Relaxed structures: Fm-3m NiSi2(111) on Pnma Ca3AsN(100)

10 cells of NiSi2(111) on 2 of Ca3AsN(100), with [1-21] along [001]; the film is strained by +1.8% and −0.1% in the plane and −0.4% along its normal. The learned potential PET-MAD placed the film on the substrate, for up to three pairs of terminations. DFT then relaxed up to 6 Å on each side of the interface, with the rest of the substrate held and the rest of the film rigid, and the same atoms of each slab alone.

The interface (28 As, 84 Ca, 28 N, 40 Ni and 80 Si atoms), relaxed in r2SCAN+rVV10:
260
Lattice="6.6993 0 0 0 18.9917 0 0 0 48" pbc="T T F"
Ca 1.332 4.791 6.523
Ca 1.332 9.459 6.521
Ca 1.332 14.287 6.523
Ca 1.332 18.954 6.521
Ca 3.675 7.122 7.634
Ca 3.675 16.618 7.634
Ca 3.407 2.374 7.715
N 3.221 4.778 7.678
N 3.221 9.465 7.677
Ca 3.407 11.87 7.715
N 3.221 14.274 7.678
N 3.221 18.961 7.677
As 0.198 2.375 7.818
As 0.198 11.871 7.818
As 0.127 7.126 7.893
As 0.127 16.622 7.893
Ca 5.29 0.105 9.028
Ca 5.29 4.642 9.029
Ca 5.29 9.601 9.028
Ca 5.29 14.138 9.029
Ca 1.936 4.881 9.639
Ca 1.935 9.361 9.637
Ca 1.936 14.377 9.639
Ca 1.935 18.857 9.637
As 3.398 2.375 10.935
As 3.398 11.871 10.935
Ca 0.187 2.374 11.004
N 6.686 4.754 11.014
Ca 6.471 7.122 11.005
N 6.686 9.49 11.014
Ca 0.187 11.87 11.004
N 6.686 14.25 11.014
Ca 6.471 16.618 11.005
N 6.686 18.986 11.014
As 3.365 7.123 11.129
As 3.365 16.619 11.129
Ca 4.825 0.17 12.463
Ca 4.825 4.578 12.463
Ca 4.825 9.666 12.463
Ca 4.825 14.074 12.463
Ca 1.475 4.918 12.862
Ca 1.475 9.326 12.862
Ca 1.475 14.414 12.862
Ca 1.475 18.822 12.862
As 6.693 2.374 14.249
As 6.693 11.87 14.249
N 3.35 0 14.335
N 3.35 4.748 14.335
Ca 3.583 7.122 14.306
N 3.35 9.496 14.335
N 3.35 14.244 14.335
Ca 3.583 16.618 14.306
Ca 3.116 2.374 14.364
As 0.006 7.122 14.421
Ca 3.116 11.87 14.364
As 0.006 16.618 14.421
Ca 5.224 0.17 15.808
Ca 5.224 4.578 15.808
Ca 5.224 9.666 15.808
Ca 5.224 14.074 15.808
Ca 1.874 4.918 16.207
Ca 1.874 9.326 16.207
Ca 1.874 14.414 16.207
Ca 1.874 18.822 16.207
As 3.356 2.374 17.595
As 3.356 11.87 17.595
N 0 0 17.68
Ca 0.234 2.374 17.71
N 0 4.748 17.68
Ca 6.466 7.122 17.651
N 0 9.496 17.68
Ca 0.234 11.87 17.71
N 0 14.244 17.68
Ca 6.466 16.618 17.651
As 3.343 7.122 17.766
As 3.343 16.618 17.766
Ca 4.825 0.17 19.153
Ca 4.825 4.578 19.153
Ca 4.825 9.666 19.153
Ca 4.825 14.074 19.153
Ca 1.475 4.918 19.552
Ca 1.475 9.326 19.552
Ca 1.475 14.414 19.552
Ca 1.475 18.822 19.552
As 6.693 2.374 20.94
As 6.693 11.87 20.94
N 3.35 0 21.026
N 3.35 4.748 21.026
Ca 3.583 7.122 20.996
N 3.35 9.496 21.026
N 3.35 14.244 21.026
Ca 3.583 16.618 20.996
Ca 3.116 2.374 21.055
As 0.006 7.122 21.111
Ca 3.116 11.87 21.055
As 0.006 16.618 21.111
Ca 5.224 0.17 22.498
Ca 5.224 4.578 22.498
Ca 5.224 9.666 22.498
Ca 5.224 14.074 22.498
Ca 1.874 4.918 22.898
Ca 1.874 9.326 22.898
Ca 1.874 14.414 22.898
Ca 1.874 18.822 22.898
As 3.332 2.391 24.022
As 3.383 11.805 24.178
Ca 0.293 2.365 24.335
Ca 6.423 7.125 24.342
Ca 0.292 11.893 24.252
Ca 6.424 16.605 24.289
N 6.675 4.802 24.378
N 0.003 9.497 24.439
N 0.023 14.246 24.382
N 6.68 18.944 24.381
As 3.328 16.549 24.481
As 3.312 7.258 24.626
Ca 4.624 0.317 25.672
Ca 4.638 4.41 25.694
Ca 4.81 13.92 25.818
Ca 4.912 9.802 25.888
Ca 1.527 9.455 26.213
Ca 1.579 14.35 26.264
Ca 1.351 4.923 26.402
Ca 1.359 18.776 26.415
As 6.524 2.37 27.209
As 0.093 11.879 27.185
N 3.376 0.045 27.567
N 3.37 4.704 27.586
N 3.579 14.121 27.799
As 0.1 7.336 28.035
Ca 3.399 16.582 28.034
Ca 2.626 2.355 28.147
Ca 3.358 7.017 28.052
As 0.151 16.463 28.138
N 3.569 9.717 28.594
Ca 2.701 12.107 28.594
Ca 5.25 0.297 28.788
Ca 5.253 4.421 28.802
Ca 5.65 13.912 28.892
Ca 5.915 9.949 29.053
Si 3.427 9.678 30.297
Si 0.436 7.831 30.554
Si 0.447 15.914 30.577
Si 0.569 0.536 30.92
Si 3.913 2.392 30.886
Si 0.569 4.255 30.928
Si 3.807 6.142 30.906
Si 0.371 11.926 30.863
Si 3.641 13.87 30.865
Si 3.817 17.631 30.903
Ni 1.444 9.944 31.443
Ni 4.877 8.123 31.498
Ni 4.807 11.918 31.466
Ni 1.455 13.837 31.508
Ni 1.607 6.182 31.647
Ni 4.911 15.67 31.568
Ni 5.016 0.485 31.713
Ni 1.676 2.395 31.679
Ni 5.009 4.305 31.715
Ni 1.617 17.602 31.654
Si 2.673 8.108 32.235
Si 5.942 10.007 32.227
Si 2.615 11.845 32.184
Si 2.782 0.496 32.316
Si 6.134 2.396 32.331
Si 2.775 4.294 32.321
Si 6.069 6.243 32.269
Si 5.977 13.783 32.284
Si 2.672 15.697 32.271
Si 6.088 17.553 32.276
Si 4.916 8.117 33.793
Si 1.543 9.978 33.758
Si 4.891 11.882 33.773
Si 1.545 13.791 33.807
Si 4.93 15.679 33.847
Si 4.954 0.491 33.939
Si 1.604 2.397 33.922
Si 4.951 4.305 33.942
Si 1.583 6.208 33.894
Si 1.586 17.583 33.901
Ni 2.707 8.113 34.632
Ni 6.043 10.006 34.616
Ni 2.674 11.882 34.583
Ni 6.036 13.768 34.64
Ni 2.707 15.669 34.64
Ni 2.722 0.492 34.673
Ni 6.08 2.398 34.686
Ni 2.717 4.303 34.674
Ni 6.054 6.229 34.652
Ni 6.064 17.563 34.66
Si 0.498 0.482 35.407
Si 3.852 2.398 35.412
Si 0.494 4.319 35.403
Si 3.838 6.221 35.393
Si 0.486 8.121 35.385
Si 3.825 10.005 35.374
Si 0.476 11.882 35.383
Si 3.819 13.764 35.381
Si 0.486 15.661 35.392
Si 3.841 17.568 35.398
Si 2.726 0.495 36.972
Si 6.075 2.394 36.972
Si 2.726 4.293 36.972
Si 6.075 6.193 36.972
Si 2.726 8.092 36.972
Si 6.075 9.991 36.972
Si 2.726 11.89 36.972
Si 6.075 13.789 36.972
Si 2.726 15.688 36.972
Si 6.075 17.588 36.972
Ni 0.506 0.496 37.709
Ni 3.856 2.396 37.709
Ni 0.506 4.295 37.709
Ni 3.856 6.194 37.709
Ni 0.506 8.093 37.709
Ni 3.856 9.992 37.709
Ni 0.506 11.891 37.709
Ni 3.856 13.791 37.709
Ni 0.506 15.69 37.709
Ni 3.856 17.589 37.709
Si 4.981 0.496 38.492
Si 1.631 2.395 38.492
Si 4.981 4.294 38.492
Si 1.631 6.193 38.492
Si 4.981 8.092 38.492
Si 1.631 9.991 38.492
Si 4.981 11.89 38.492
Si 1.631 13.79 38.492
Si 4.981 15.689 38.492
Si 1.631 17.588 38.492
Si 0.499 0.5 40.071
Si 3.849 2.399 40.071
Si 0.499 4.298 40.071
Si 3.849 6.198 40.071
Si 0.499 8.097 40.071
Si 3.849 9.996 40.071
Si 0.499 11.895 40.071
Si 3.849 13.794 40.071
Si 0.499 15.694 40.071
Si 3.849 17.593 40.071
Ni 4.979 0.501 40.776
Ni 1.629 2.4 40.776
Ni 4.979 4.3 40.776
Ni 1.629 6.199 40.776
Ni 4.979 8.098 40.776
Ni 1.629 9.997 40.776
Ni 4.979 11.896 40.776
Ni 1.629 13.795 40.776
Ni 4.979 15.695 40.776
Ni 1.629 17.594 40.776
Si 2.756 0.502 41.527
Si 6.105 2.401 41.527
Si 2.756 4.3 41.527
Si 6.105 6.199 41.527
Si 2.756 8.099 41.527
Si 6.105 9.998 41.527
Si 2.756 11.897 41.527
Si 6.105 13.796 41.527
Si 2.756 15.695 41.527
Si 6.105 17.595 41.527

The strained slab of Fm-3m NiSi2(111) alone (40 Ni and 80 Si atoms), relaxed in r2SCAN+rVV10:
120
Lattice="6.6993 0 0 0 18.9917 0 0 0 24" pbc="T T F"
Si 0.439 0.498 6.698
Si 3.788 2.397 6.698
Si 0.439 4.296 6.698
Si 3.788 6.196 6.698
Si 0.439 8.095 6.698
Si 3.788 9.994 6.698
Si 0.439 11.893 6.698
Si 3.788 13.792 6.698
Si 0.439 15.691 6.698
Si 3.788 17.591 6.698
Ni 4.912 0.498 7.405
Ni 1.562 2.397 7.405
Ni 4.912 4.296 7.405
Ni 1.562 6.196 7.405
Ni 4.912 8.095 7.405
Ni 1.562 9.994 7.405
Ni 4.912 11.893 7.405
Ni 1.562 13.792 7.405
Ni 4.912 15.691 7.405
Ni 1.562 17.591 7.405
Si 2.691 0.498 8.089
Si 6.04 2.397 8.089
Si 2.691 4.296 8.089
Si 6.04 6.196 8.089
Si 2.691 8.095 8.089
Si 6.04 9.994 8.089
Si 2.691 11.893 8.089
Si 6.04 13.792 8.089
Si 2.691 15.691 8.089
Si 6.04 17.591 8.089
Si 4.916 0.497 9.682
Si 1.567 2.397 9.682
Si 4.916 4.296 9.682
Si 1.567 6.195 9.682
Si 4.916 8.094 9.682
Si 1.567 9.993 9.682
Si 4.916 11.892 9.682
Si 1.567 13.792 9.682
Si 4.916 15.691 9.682
Si 1.567 17.59 9.682
Ni 2.693 0.497 10.451
Ni 6.043 2.397 10.451
Ni 2.693 4.296 10.451
Ni 6.043 6.195 10.451
Ni 2.693 8.094 10.451
Ni 6.043 9.993 10.451
Ni 2.693 11.892 10.451
Ni 6.043 13.792 10.451
Ni 2.693 15.691 10.451
Ni 6.043 17.59 10.451
Si 0.474 0.497 11.214
Si 3.823 2.396 11.214
Si 0.474 4.296 11.214
Si 3.823 6.195 11.214
Si 0.474 8.094 11.214
Si 3.823 9.993 11.214
Si 0.474 11.892 11.214
Si 3.823 13.791 11.214
Si 0.474 15.691 11.214
Si 3.823 17.59 11.214
Si 2.706 0.496 12.785
Si 6.056 2.395 12.785
Si 2.706 4.294 12.785
Si 6.056 6.194 12.785
Si 2.706 8.093 12.785
Si 6.056 9.992 12.785
Si 2.706 11.891 12.785
Si 6.056 13.79 12.785
Si 2.706 15.689 12.785
Si 6.056 17.589 12.785
Ni 0.486 0.497 13.522
Ni 3.836 2.397 13.522
Ni 0.486 4.296 13.522
Ni 3.836 6.195 13.522
Ni 0.486 8.094 13.522
Ni 3.836 9.993 13.522
Ni 0.486 11.892 13.522
Ni 3.836 13.791 13.522
Ni 0.486 15.691 13.522
Ni 3.836 17.59 13.522
Si 4.961 0.496 14.305
Si 1.612 2.396 14.305
Si 4.961 4.295 14.305
Si 1.612 6.194 14.305
Si 4.961 8.093 14.305
Si 1.612 9.992 14.305
Si 4.961 11.892 14.305
Si 1.612 13.791 14.305
Si 4.961 15.69 14.305
Si 1.612 17.589 14.305
Si 0.48 0.501 15.884
Si 3.83 2.4 15.884
Si 0.48 4.299 15.884
Si 3.83 6.199 15.884
Si 0.48 8.098 15.884
Si 3.83 9.997 15.884
Si 0.48 11.896 15.884
Si 3.83 13.795 15.884
Si 0.48 15.695 15.884
Si 3.83 17.594 15.884
Ni 4.959 0.502 16.589
Ni 1.609 2.401 16.589
Ni 4.959 4.301 16.589
Ni 1.609 6.2 16.589
Ni 4.959 8.099 16.589
Ni 1.609 9.998 16.589
Ni 4.959 11.897 16.589
Ni 1.609 13.796 16.589
Ni 4.959 15.695 16.589
Ni 1.609 17.595 16.589
Si 2.736 0.503 17.34
Si 6.086 2.402 17.34
Si 2.736 4.301 17.34
Si 6.086 6.2 17.34
Si 2.736 8.1 17.34
Si 6.086 9.999 17.34
Si 2.736 11.898 17.34
Si 6.086 13.797 17.34
Si 2.736 15.696 17.34
Si 6.086 17.596 17.34

The interface (28 As, 84 Ca, 28 N, 40 Ni and 80 Si atoms), relaxed in r2SCAN+rVV10:
260
Lattice="6.6993 0 0 0 18.9917 0 0 0 50.4" pbc="T T F"
Ca 5.583 0.003 7.522
Ca 5.583 9.498 7.522
Ca 1.184 4.774 7.608
Ca 1.184 14.27 7.608
Ca 3.209 2.331 8.701
N 3.094 4.74 8.735
Ca 3.469 7.116 8.734
N 3.674 9.48 8.666
Ca 3.209 11.827 8.701
N 3.094 14.236 8.735
Ca 3.469 16.612 8.734
N 3.674 18.976 8.666
As 0.074 2.322 8.928
As 0.074 11.818 8.928
As 0.004 7.116 8.954
As 0.004 16.611 8.954
Ca 5.177 4.609 10.123
Ca 5.177 14.105 10.123
Ca 1.653 9.379 10.328
Ca 1.653 18.874 10.328
Ca 4.991 0.146 10.532
Ca 4.991 9.642 10.532
Ca 1.873 4.861 10.714
Ca 1.873 14.357 10.714
As 3.349 2.382 12.023
As 3.349 11.878 12.023
Ca 0.226 2.372 12.108
N 6.664 4.746 12.112
Ca 6.502 7.112 12.068
As 3.325 7.176 12.143
N 0.008 9.489 12.127
Ca 0.226 11.868 12.108
N 6.664 14.241 12.112
Ca 6.502 16.608 12.068
As 3.325 16.672 12.143
N 0.008 18.985 12.127
Ca 4.825 0.17 13.556
Ca 4.825 4.578 13.556
Ca 4.825 9.666 13.556
Ca 4.825 14.074 13.556
Ca 1.475 4.918 13.955
Ca 1.475 9.326 13.955
Ca 1.475 14.414 13.955
Ca 1.475 18.822 13.955
As 6.693 2.374 15.342
As 6.693 11.87 15.342
N 3.35 0 15.428
N 3.35 4.748 15.428
Ca 3.583 7.122 15.399
N 3.35 9.496 15.428
N 3.35 14.244 15.428
Ca 3.583 16.618 15.399
Ca 3.116 2.374 15.457
As 0.006 7.122 15.514
Ca 3.116 11.87 15.457
As 0.006 16.618 15.514
Ca 5.224 0.17 16.901
Ca 5.224 4.578 16.901
Ca 5.224 9.666 16.901
Ca 5.224 14.074 16.901
Ca 1.874 4.918 17.3
Ca 1.874 9.326 17.3
Ca 1.874 14.414 17.3
Ca 1.874 18.822 17.3
As 3.356 2.374 18.687
Ca 6.466 7.122 18.744
As 3.356 11.87 18.687
Ca 6.466 16.618 18.744
N 0 0 18.773
Ca 0.234 2.374 18.802
N 0 4.748 18.773
N 0 9.496 18.773
Ca 0.234 11.87 18.802
N 0 14.244 18.773
As 3.343 7.122 18.859
As 3.343 16.618 18.859
Ca 4.825 0.17 20.246
Ca 4.825 4.578 20.246
Ca 4.825 9.666 20.246
Ca 4.825 14.074 20.246
Ca 1.475 4.918 20.645
Ca 1.475 9.326 20.645
Ca 1.475 14.414 20.645
Ca 1.475 18.822 20.645
As 6.693 2.374 22.032
As 6.693 11.87 22.032
N 3.35 0 22.118
Ca 3.116 2.374 22.147
N 3.35 4.748 22.118
Ca 3.583 7.122 22.089
N 3.35 9.496 22.118
Ca 3.116 11.87 22.147
N 3.35 14.244 22.118
Ca 3.583 16.618 22.089
As 0.006 7.122 22.204
As 0.006 16.618 22.204
Ca 5.224 0.17 23.591
Ca 5.224 4.578 23.591
Ca 5.224 9.666 23.591
Ca 5.224 14.074 23.591
Ca 1.874 4.918 23.99
Ca 1.874 9.326 23.99
Ca 1.874 14.414 23.99
Ca 1.874 18.822 23.99
As 3.366 2.369 25.331
As 3.374 11.787 25.297
N 0.015 4.744 25.434
Ca 6.564 7.096 25.397
N 0.028 9.506 25.443
Ca 0.254 11.902 25.411
N 0.019 14.237 25.437
N 6.697 18.989 25.448
Ca 0.115 2.378 25.52
As 3.338 7.195 25.474
As 3.34 16.605 25.464
Ca 6.442 16.605 25.479
Ca 4.97 9.591 26.857
Ca 4.793 4.766 26.97
Ca 4.792 14.026 26.955
Ca 1.707 18.843 27.087
Ca 4.948 0.085 27.284
Ca 1.473 9.419 27.293
Ca 1.541 4.764 27.418
Ca 1.555 14.413 27.422
As 6.517 7.225 28.376
As 6.582 11.776 28.353
As 6.562 2.462 28.571
As 6.548 16.596 28.578
N 3.035 0.01 28.919
N 3.467 4.842 28.922
N 3.481 14.141 28.911
Ca 3.366 2.401 29.427
Ca 3.479 16.635 29.424
Ca 2.728 6.939 29.73
Ca 2.664 12.076 29.721
Ca 0.863 0.023 30.003
Ca 5.588 5.076 30.016
Ca 5.581 13.905 30.009
Ca 6.343 9.502 30.246
N 2.031 9.492 30.281
Si 1.914 9.498 31.956
Si 4.874 0.006 32.165
Si 1.536 1.937 32.239
Si 4.964 7.563 32.232
Si 4.961 11.437 32.23
Si 1.535 17.065 32.228
Si 1.575 5.652 32.255
Si 1.575 13.351 32.26
Si 4.869 3.707 32.373
Si 4.872 15.293 32.366
Ni 0.529 7.623 32.948
Ni 0.529 11.377 32.946
Ni 0.382 0.005 32.998
Ni 3.737 1.876 33.025
Ni 0.407 3.808 33.044
Ni 3.81 5.694 33
Ni 3.932 9.5 33.034
Ni 3.811 13.307 33.001
Ni 0.408 15.195 33.044
Ni 3.736 17.126 33.019
Si 6.126 9.501 33.649
Si 2.721 11.381 33.648
Si 2.596 0.004 33.672
Si 5.979 1.884 33.686
Si 2.636 3.807 33.685
Si 6.04 5.741 33.68
Si 2.72 7.619 33.65
Si 6.04 13.26 33.679
Si 2.638 15.197 33.682
Si 5.978 17.117 33.684
Si 0.465 7.617 35.228
Si 0.466 11.384 35.226
Si 0.425 0.004 35.268
Si 3.769 1.891 35.286
Si 0.423 3.804 35.298
Si 3.792 5.706 35.27
Si 3.808 9.5 35.275
Si 3.793 13.295 35.27
Si 0.423 15.197 35.297
Si 3.769 17.11 35.282
Ni 5.994 1.902 36.048
Ni 2.655 3.803 36.041
Ni 6.02 5.723 36.042
Ni 2.671 7.605 36.036
Ni 6.026 9.501 36.038
Ni 2.671 11.396 36.035
Ni 6.02 13.277 36.041
Ni 2.655 15.198 36.04
Ni 5.993 17.099 36.048
Ni 2.637 0.004 36.054
Si 4.864 0.004 36.802
Si 1.517 1.907 36.8
Si 4.876 3.814 36.791
Si 1.535 5.711 36.794
Si 4.889 7.609 36.793
Si 1.542 9.501 36.788
Si 4.889 11.392 36.792
Si 1.536 13.29 36.793
Si 4.876 15.186 36.791
Si 1.517 17.093 36.8
Si 2.642 0.004 38.371
Si 5.991 1.903 38.371
Si 2.642 3.803 38.371
Si 5.991 5.702 38.371
Si 2.642 7.601 38.371
Si 5.991 9.5 38.371
Si 2.642 11.399 38.371
Si 5.991 13.298 38.371
Si 2.642 15.197 38.371
Si 5.991 17.097 38.371
Ni 4.862 0.005 39.108
Ni 1.512 1.905 39.108
Ni 4.862 3.804 39.108
Ni 1.512 5.703 39.108
Ni 4.862 7.602 39.108
Ni 1.512 9.501 39.108
Ni 4.862 11.4 39.108
Ni 1.512 13.3 39.108
Ni 4.862 15.199 39.108
Ni 1.512 17.098 39.108
Si 0.387 0.005 39.89
Si 3.736 1.904 39.89
Si 0.387 3.803 39.89
Si 3.736 5.702 39.89
Si 0.387 7.601 39.89
Si 3.736 9.5 39.89
Si 0.387 11.4 39.89
Si 3.736 13.299 39.89
Si 0.387 15.198 39.89
Si 3.736 17.097 39.89
Si 4.868 0.009 41.47
Si 1.518 1.908 41.47
Si 4.868 3.808 41.47
Si 1.518 5.707 41.47
Si 4.868 7.606 41.47
Si 1.518 9.505 41.47
Si 4.868 11.404 41.47
Si 1.518 13.303 41.47
Si 4.868 15.203 41.47
Si 1.518 17.102 41.47
Ni 0.389 0.01 42.175
Ni 3.739 1.909 42.175
Ni 0.389 3.809 42.175
Ni 3.739 5.708 42.175
Ni 0.389 7.607 42.175
Ni 3.739 9.506 42.175
Ni 0.389 11.405 42.175
Ni 3.739 13.304 42.175
Ni 0.389 15.204 42.175
Ni 3.739 17.103 42.175
Si 2.612 0.011 42.926
Si 5.962 1.91 42.926
Si 2.612 3.809 42.926
Si 5.962 5.709 42.926
Si 2.612 7.608 42.926
Si 5.962 9.507 42.926
Si 2.612 11.406 42.926
Si 5.962 13.305 42.926
Si 2.612 15.204 42.926
Si 5.962 17.104 42.926
